Relaxed point defects in RbCsP2S6 (Pmmn)

Each is one defect in a periodic cell, named by the atoms that it adds and removes. Nearby atoms may have rearranged, and its site needn't be the most stable one. Unless it was free, the lattice is the bulk crystal's, which may come from another functional.

S in place of one Rb atom (Cs6P12Rb5S37, charge -1), relaxed in r2SCAN:
60
Lattice="-7.139 0 8.8821 -7.139 -9.4446 0 7.139 -9.4446 8.8821" pbc="T T T"
S -7.161 -9.318 0.679
S -1.691 -2.416 2.123
P -0.017 -1.394 2.204
P -7.174 -7.875 2.271
S -5.475 -6.875 2.289
S 1.705 -2.338 2.265
S -7.22 -9.371 3.797
Cs -3.537 -9.364 4.386
Cs 0.068 -4.684 4.368
Cs -6.995 -4.621 4.785
S -3.512 -14.138 5.209
S -3.4 -4.58 5.197
S -8.843 -11.522 6.746
S -4.872 -7.193 6.734
S 5.264 -7.228 6.744
S -5.067 -2.057 6.729
P -3.512 -12.657 6.769
S 1.884 -11.797 6.798
S -5.197 -11.651 6.767
S -1.816 -11.657 6.779
S -9.704 -7.746 6.807
S 1.892 -7.16 6.75
S -1.532 -6.963 6.757
P 3.599 -6.188 6.751
P -3.285 -6.055 6.76
P -3.393 -3.087 6.751
S -7.796 -7.178 6.874
S -3.515 -14.155 8.312
S -3.416 -4.573 8.297
Rb -7.076 -14.056 8.754
Rb -0.023 -14.129 8.908
Rb 3.559 -9.46 8.92
Rb -3.61 -9.371 8.991
Rb -10.798 -9.565 9.292
S -7.223 -9.451 9.439
S -0.089 -9.411 9.429
S -8.813 -11.98 11.031
S -5.444 -11.886 11.007
S -1.746 -11.908 11.034
S 1.632 -11.881 10.959
P -7.16 -10.902 11.008
P -0.067 -10.887 10.991
P -7.179 -7.946 10.983
P -0.065 -7.921 10.978
S -8.871 -6.96 11.03
S -5.455 -7.012 11.005
S -1.742 -6.899 10.996
S 1.645 -6.945 10.966
S -1.722 -16.298 11.134
S -0.065 -9.4 12.541
S -7.189 -9.443 12.564
Cs 3.507 -9.542 12.991
Cs -3.665 -9.438 13.208
Cs -7.114 -14.097 13.401
S -3.483 -14.251 14.128
P -3.505 -12.71 15.649
S -1.889 -11.616 15.563
S -5.66 -16.398 15.73
P -3.871 -15.608 15.72
S -3.377 -14.199 17.207

Cs in place of one S atom (Cs7P12Rb6S35, charge +1), relaxed in r2SCAN:
60
Lattice="-7.139 0 8.8821 -7.139 -9.4446 0 7.139 -9.4446 8.8821" pbc="T T T"
S -1.659 -2.037 2.029
S -5.441 -11.48 2.052
S -5.449 -7.399 2.064
P -7.122 -10.544 2.483
P -7.128 -8.342 2.49
S -7.13 -9.449 4.335
Cs -3.477 -9.445 4.396
Cs -7.091 -4.855 4.468
Cs 0.004 -4.625 4.49
S -3.601 -14.099 5.175
S -3.516 -4.803 5.176
S 5.173 -7.188 6.623
S -5.241 -2.329 6.615
S -9.001 -11.692 6.667
S 1.805 -11.716 6.675
S -8.95 -7.17 6.694
S 1.797 -7.168 6.65
P 3.484 -6.165 6.684
P -3.521 -3.298 6.69
P -3.575 -12.666 6.78
S -1.866 -11.698 6.817
S -5.255 -11.648 6.791
S -5.236 -7.221 6.795
S -1.844 -7.236 6.815
P -3.535 -6.239 6.784
S -3.606 -14.205 8.293
S -3.533 -4.703 8.298
Rb -0.031 -14.236 8.83
Rb 0.001 -4.717 8.808
Rb -7.098 -4.634 8.835
Rb -10.358 -9.437 8.935
Rb 3.2 -9.434 8.903
Rb -3.571 -9.457 8.983
S -0.153 -9.486 9.477
S -7 -9.405 9.451
S -1.666 -16.844 10.931
S -8.794 -11.87 10.969
S -5.422 -11.937 11.044
S 1.661 -11.937 10.978
P -0.059 -10.974 11.027
P -7.085 -10.891 11.005
P -0.07 -7.989 11.02
P -7.088 -7.912 10.997
S 1.641 -7.015 10.985
S -8.798 -6.933 10.956
S -5.424 -6.865 11.031
S -1.732 -6.943 11.044
S -1.713 -12.032 11.068
S -0.06 -9.48 12.578
S -7.106 -9.396 12.551
Cs -3.615 -9.422 13.132
Cs 3.511 -9.461 13.197
Cs -7.172 -14.15 13.395
S -3.568 -14.174 14.001
P -3.634 -12.693 15.546
S -1.95 -11.673 15.482
S -5.192 -16.63 15.556
P -3.5 -15.618 15.574
Cs -0.004 -9.45 16.976
S -3.553 -14.142 17.128

Cs in place of one S atom (Cs7P12Rb6S35, charge +3), loosely relaxed in r2SCAN:
60
Lattice="-7.139 0 8.8821 -7.139 -9.4446 0 7.139 -9.4446 8.8821" pbc="T T T"
S -5.46 -11.499 2.08
P -0.095 -1.275 2.092
Cs -4.726 -6.253 2.177
S -1.718 -2.334 2.212
S -7.382 -9.025 3.567
Cs -3.37 -9.631 4.42
Cs 0.112 -4.764 4.516
Cs -10.836 -9.45 4.618
Cs -7.259 -4.566 4.862
S -3.494 -4.73 5.118
S -3.515 -14.224 5.245
S -5.201 -7.249 6.532
S -1.802 -7.281 6.611
P -3.486 -6.279 6.619
S -8.941 -11.752 6.68
S 1.845 -11.769 6.72
S -5.259 -11.686 6.676
P -3.493 -3.307 6.736
P -3.573 -12.694 6.751
S -1.881 -11.675 6.754
S 1.894 -7.218 6.821
P 3.581 -6.21 6.847
S -5.2 -2.318 6.836
S -8.901 -7.215 6.857
S 5.292 -7.201 6.902
S -3.461 -4.842 8.224
S -3.605 -14.123 8.35
Rb -0.192 -13.922 8.524
Rb 0.055 -4.688 8.679
Rb 3.38 -9.618 8.774
Rb -10.35 -9.666 8.876
Rb -3.545 -9.46 8.906
Rb -6.91 -4.732 8.888
S -0.387 -18.673 9.347
S -6.995 -9.518 9.429
S 0.06 -9.538 9.472
P -0.992 -17.407 10.85
S -2.695 -16.443 10.902
S -5.402 -16.363 11.04
S -8.735 -12.002 10.988
S -5.351 -12.016 11.023
S -1.677 -12.004 11.044
P -7.033 -11.008 10.994
P 0.02 -11.04 11.042
P -7.01 -8.052 10.97
P 0.079 -8.097 11.006
S -8.705 -7.013 10.953
S -5.352 -6.991 10.975
S -1.473 -6.906 10.972
S 1.714 -12.051 11.063
S -7.057 -9.495 12.535
S 0.043 -9.503 12.574
Cs -3.577 -9.333 13.186
Cs -7.132 -14.16 13.482
S -3.578 -14.291 14.194
S -1.915 -11.56 15.441
P -3.542 -12.658 15.589
P -3.422 -15.618 15.876
S -5.123 -16.576 16.227
S -3.248 -13.998 17.265

Cs in place of one S atom (Cs7P12Rb6S35, charge -1), relaxed in r2SCAN:
60
Lattice="-7.139 0 8.8821 -7.139 -9.4446 0 7.139 -9.4446 8.8821" pbc="T T T"
S -7.184 -9.478 0.443
S -1.752 -2.49 2.042
P -0.042 -1.323 2.205
S -5.461 -7.394 2.523
Cs -3.384 -9.609 4.214
Cs -7.112 -4.849 4.412
Cs -0.009 -4.597 4.368
Cs -7.143 -9.173 5.137
S -3.59 -14.134 5.164
S -3.525 -4.778 5.205
P -3.547 -12.694 6.742
S -9.053 -11.652 6.733
S -1.854 -11.689 6.73
S 1.883 -7.206 6.713
S 5.265 -7.195 6.682
P 3.574 -6.206 6.706
P -3.582 -3.259 6.724
S -5.295 -2.305 6.672
S -5.226 -11.657 6.787
S -1.777 -7.205 6.782
P -3.464 -6.197 6.811
S -5.148 -7.211 6.925
S -9.149 -7.262 6.987
S -3.554 -14.178 8.28
S -3.507 -4.68 8.327
Rb 0.031 -14.023 8.65
Rb 0.039 -4.736 8.713
Rb -7.146 -4.475 8.846
Rb -10.955 -9.476 9.047
Rb -3.524 -9.453 8.981
Rb 3.726 -9.473 9.035
S -7.11 -9.447 9.399
S -0.029 -9.443 9.4
P -0.03 -16.937 10.22
S -8.747 -11.979 10.929
S -5.376 -11.958 10.909
S -1.734 -11.948 10.94
P -7.069 -10.954 10.924
S -1.707 -6.92 10.943
S 1.64 -11.924 10.966
P -0.053 -10.928 10.951
P -7.107 -7.97 10.976
P -0.034 -7.958 10.953
S -8.808 -7.001 11.024
S -5.428 -6.951 10.979
S 1.671 -6.985 10.98
S -5.45 -2.468 10.953
S -1.725 -16.815 11.42
S -7.049 -9.497 12.502
S -0.101 -9.442 12.509
Cs 3.372 -9.564 13.152
Cs -3.579 -9.419 13.191
Cs -7.104 -14.182 13.366
S -3.514 -14.233 14.068
P -3.553 -12.677 15.548
S -5.261 -11.689 15.488
S -1.887 -11.641 15.492
S -5.369 -16.566 15.677
P -3.647 -15.625 15.704
S -3.558 -14.072 17.182

Cs in place of one S atom (Cs7P12Rb6S35, charge +2, atomic moments summing to 0.6 μB), loosely relaxed in r2SCAN:
60
Lattice="-7.139 0 8.8821 -7.139 -9.4446 0 7.139 -9.4446 8.8821" pbc="T T T"
S -7.337 -9.389 0.465
P -7.574 -7.954 1.962
P -0.009 -1.396 2.104
Cs -4.646 -5.982 2.191
S -1.68 -2.385 2.236
S -7.161 -9.2 3.587
Cs -3.422 -9.624 4.408
Cs 0.081 -4.755 4.554
Cs -7.26 -4.551 4.827
S -3.549 -14.192 5.191
S -3.488 -4.689 5.17
S -5.213 -7.199 6.58
P -3.609 -12.696 6.73
S -8.958 -11.691 6.732
S -5.291 -11.682 6.686
S 1.855 -11.726 6.734
S -1.821 -7.254 6.654
S 1.855 -7.215 6.718
P -3.495 -6.236 6.669
S -1.911 -11.687 6.751
S -8.926 -7.203 6.834
S 5.247 -7.22 6.817
P 3.549 -6.219 6.76
P -3.504 -3.249 6.77
S -5.217 -2.275 6.831
S -3.642 -14.159 8.295
S -3.469 -4.79 8.263
Rb -0.243 -13.931 8.548
Rb -6.935 -4.756 8.837
Rb 0.026 -4.804 8.788
Rb -10.441 -9.63 8.901
Rb -3.555 -9.479 8.943
Rb 3.364 -9.458 8.908
S -7.037 -9.521 9.418
S -0.055 -9.577 9.492
S -2.014 -16.245 10.921
S -8.732 -7.022 10.941
S -8.788 -11.987 10.98
S -5.403 -12.022 11.015
P -7.079 -11.01 10.985
P -7.035 -8.059 10.961
P -0.042 -8.049 11.014
S 1.66 -7.06 11.021
S -5.38 -7.006 10.969
S -1.715 -7.024 10.972
S -5.42 -2.289 10.969
S -1.709 -12.069 11.082
S 1.676 -11.999 11.098
P -0.051 -11.014 11.075
S -7.089 -9.497 12.528
S -0.073 -9.517 12.6
Cs -3.602 -9.399 13.168
Cs -3.696 -18.802 13.37
Cs -7.148 -14.252 13.395
S -3.58 -14.251 14.176
S -1.907 -11.537 15.469
P -3.541 -12.619 15.589
P -3.441 -15.592 15.844
S -5.142 -16.557 16.168
S -3.255 -13.99 17.243

Rb in place of one S atom (Cs6P12Rb7S35, charge +1), relaxed in r2SCAN:
60
Lattice="-7.139 0 8.8821 -7.139 -9.4446 0 7.139 -9.4446 8.8821" pbc="T T T"
S -5.444 -7.411 2.029
S -1.663 -2.036 1.978
P -7.125 -10.549 2.436
P -7.126 -8.351 2.444
S -7.137 -9.459 4.293
Cs -3.481 -9.458 4.406
Cs -7.109 -4.871 4.479
Cs 0.003 -4.64 4.51
S -3.578 -14.155 5.191
S -3.54 -4.774 5.187
S -5.273 -2.299 6.633
S -9.026 -11.67 6.677
S 1.843 -11.711 6.703
S -8.983 -7.208 6.722
S 1.825 -7.215 6.675
S 5.206 -7.237 6.651
P 3.513 -6.214 6.709
P -3.55 -3.269 6.703
P -3.561 -12.712 6.787
S -5.245 -11.698 6.792
S -1.859 -11.732 6.817
S -5.241 -7.217 6.793
S -1.853 -7.214 6.808
P -3.547 -6.222 6.784
S -3.582 -14.242 8.309
S -3.552 -4.688 8.301
Rb -0.022 -14.258 8.841
Rb 0.004 -4.729 8.818
Rb -7.107 -4.639 8.843
Rb 3.215 -9.456 8.935
Rb -3.571 -9.467 8.97
Rb -10.375 -9.446 8.965
S -0.149 -9.503 9.484
S -7.005 -9.412 9.458
S -1.663 -16.853 10.883
S -12.583 -11.486 10.89
S 1.657 -11.959 10.99
S -8.79 -11.884 10.979
S -5.419 -11.943 11.044
P -0.061 -10.993 11.032
P -7.084 -10.9 11.011
P -0.07 -8.003 11.024
P -7.087 -7.921 11.006
S -1.73 -6.956 11.047
S 1.64 -7.026 10.991
S -8.797 -6.939 10.971
S -5.423 -6.876 11.038
S -1.719 -12.045 11.068
S -0.058 -9.496 12.579
S -7.103 -9.407 12.558
Cs -3.604 -9.453 13.144
Cs 3.506 -9.458 13.201
Cs -7.161 -14.16 13.403
S -3.574 -14.195 14.044
S -1.906 -11.707 15.521
S -5.229 -16.651 15.595
P -3.527 -15.648 15.612
P -3.607 -12.705 15.584
Rb -0.012 -9.468 16.994
S -3.558 -14.163 17.161

Rb in place of one S atom (Cs6P12Rb7S35, charge +3), loosely relaxed in r2SCAN:
60
Lattice="-7.139 0 8.8821 -7.139 -9.4446 0 7.139 -9.4446 8.8821" pbc="T T T"
S -5.505 -11.505 2.054
Rb -4.656 -6.129 2.139
P -0.115 -1.225 2.073
S -1.765 -2.237 2.251
S -7.325 -8.935 3.509
Cs -3.414 -9.623 4.389
Cs 0.071 -4.734 4.483
Cs -10.807 -9.411 4.666
Cs -7.309 -4.692 4.833
S -3.541 -4.8 5.093
S -3.552 -14.21 5.207
S -5.227 -7.296 6.581
S -1.825 -7.306 6.626
P -3.516 -6.319 6.63
S -1.841 -2.346 6.628
P -3.605 -12.689 6.727
S -5.291 -11.681 6.665
S -1.909 -11.677 6.736
P -3.534 -3.343 6.683
S 1.832 -11.81 6.769
S 1.868 -7.222 6.776
S 5.267 -7.192 6.842
P 3.551 -6.207 6.797
S -5.24 -2.35 6.757
S -8.916 -7.253 6.93
S -3.497 -4.844 8.202
S -3.642 -14.131 8.313
Rb -0.251 -13.951 8.554
Rb 0.024 -4.718 8.672
Rb 3.373 -9.61 8.754
Rb -10.394 -9.729 8.877
Rb -3.557 -9.485 8.924
Rb -6.93 -4.691 8.889
S -0.407 -18.667 9.305
S -7.036 -9.528 9.424
S 0.053 -9.579 9.507
P -0.978 -17.345 10.782
S -2.713 -16.43 10.862
S -8.753 -7.015 10.947
S -8.765 -12.016 10.984
S -5.383 -12.022 11.018
P -7.066 -11.013 10.987
P -7.061 -8.057 10.964
P 0.077 -8.142 11.038
S -5.4 -6.998 10.969
S -1.473 -6.946 11.005
S -5.408 -16.392 11.063
S 1.684 -12.111 11.089
S -1.711 -12.02 11.089
P 0.002 -11.083 11.081
S -7.093 -9.503 12.527
S 0.059 -9.54 12.611
Cs -3.595 -9.367 13.187
Cs -7.165 -14.146 13.487
S -3.62 -14.359 14.269
S -1.924 -11.616 15.434
P -3.556 -12.699 15.631
P -3.431 -15.651 15.974
S -5.129 -16.599 16.379
S -3.225 -14.008 17.328

Rb in place of one S atom (Cs6P12Rb7S35, charge -1), loosely relaxed in r2SCAN:
60
Lattice="-7.139 0 8.8821 -7.139 -9.4446 0 7.139 -9.4446 8.8821" pbc="T T T"
S -7.166 -9.494 0.973
S -5.5 -6.9 2.269
S -1.654 -2.638 2.304
P -7.294 -7.93 2.493
P 0.126 -1.59 2.503
Cs -3.565 -9.46 4.089
Cs -7.167 -4.755 4.475
Cs 0.036 -4.784 4.482
S -3.559 -14.157 5.181
S -3.565 -4.741 5.169
Rb -7.171 -9.51 5.53
S -1.926 -11.563 6.63
S -5.28 -2.208 6.588
P -3.527 -12.695 6.741
S 1.876 -11.678 6.688
S -5.192 -7.283 6.746
P -3.539 -6.201 6.739
P 3.658 -6.206 6.734
P -3.637 -3.269 6.726
S -9.082 -7.227 6.804
S -1.829 -7.175 6.769
S 1.957 -7.194 6.827
S -5.282 -11.792 6.89
S -9.065 -11.744 6.891
S -3.358 -14.165 8.285
S -3.718 -4.737 8.29
Rb 0.014 -4.768 8.798
Rb 0.098 -14.403 8.897
Rb -7.234 -4.509 8.862
Rb -11.021 -9.462 9.004
Rb -3.509 -9.453 8.967
Rb 3.822 -9.463 8.986
S -7.106 -9.508 9.394
S 0.023 -9.417 9.417
S -1.817 -16.244 10.869
S -1.694 -11.928 10.923
P -0.002 -10.928 10.947
P -7.123 -7.989 10.919
S -8.819 -7.003 10.911
S -5.438 -6.979 10.917
S -5.331 -2.701 10.908
S -5.498 -16.372 11.022
S -8.785 -11.973 10.989
S -5.402 -11.965 11.01
S 1.687 -11.926 10.961
P -7.099 -10.971 10.976
P -0.032 -7.956 10.988
S -1.736 -6.967 10.986
S -7.115 -9.454 12.501
S -0.029 -9.457 12.525
Cs 3.561 -9.403 12.974
Cs -3.58 -9.439 13.192
Cs -7.148 -14.15 13.441
S -3.576 -14.196 14.022
S -5.304 -16.674 15.537
S -1.887 -11.707 15.548
S -1.816 -7.241 15.494
P -3.629 -15.652 15.595
P -3.585 -12.701 15.57
S -3.606 -14.173 17.141

Rb in place of one S atom (Cs6P12Rb7S35, charge +2, atomic moments summing to 0.6 μB), loosely relaxed in r2SCAN:
60
Lattice="-7.139 0 8.8821 -7.139 -9.4446 0 7.139 -9.4446 8.8821" pbc="T T T"
S -7.325 -9.423 0.501
P -7.409 -7.977 2.014
Rb -4.617 -5.785 2.12
P -0.039 -1.458 2.121
S -1.725 -2.427 2.218
S -7.189 -9.291 3.64
Cs -3.468 -9.61 4.379
Cs 0.026 -4.797 4.573
Cs -7.285 -4.56 4.83
S -3.548 -4.76 5.149
S -3.578 -14.202 5.172
S -5.251 -7.241 6.637
P -3.637 -12.7 6.705
S -9.011 -11.709 6.655
S -5.32 -11.689 6.658
S -1.944 -11.683 6.724
S 1.838 -11.698 6.741
S -1.861 -7.287 6.692
S 1.836 -7.228 6.708
P -3.538 -6.27 6.69
P 3.525 -6.22 6.745
P -3.552 -3.278 6.721
S 5.222 -7.218 6.811
S -5.258 -2.296 6.787
S -8.975 -7.213 6.874
S -3.497 -4.785 8.247
S -3.672 -14.158 8.276
Rb -0.265 -13.91 8.522
Rb -6.963 -4.802 8.825
Rb 0.002 -4.81 8.768
Rb -10.496 -9.684 8.918
Rb 3.38 -9.429 8.915
Rb -3.592 -9.502 8.955
S -7.084 -9.547 9.424
S -0.071 -9.584 9.479
S -1.76 -16.157 10.937
S -8.815 -12.024 10.985
S -5.434 -12.05 11.006
P -7.112 -11.039 10.988
P -7.118 -8.085 10.974
P -0.041 -8.059 11.006
S -8.835 -7.079 10.961
S 1.67 -7.084 11.009
S -5.478 -7.009 10.983
S -1.702 -7.017 10.973
S -5.464 -2.374 10.987
S -1.728 -12.071 11.074
S 1.653 -12.004 11.091
P -0.071 -11.018 11.065
S -7.122 -9.531 12.537
S -0.082 -9.525 12.594
Cs -3.624 -9.41 13.159
Cs -3.718 -18.786 13.355
Cs -7.166 -14.258 13.394
S -3.63 -14.261 14.214
S -1.928 -11.539 15.463
P -3.566 -12.609 15.599
P -3.481 -15.591 15.896
S -5.177 -16.541 16.262
S -3.267 -13.963 17.264
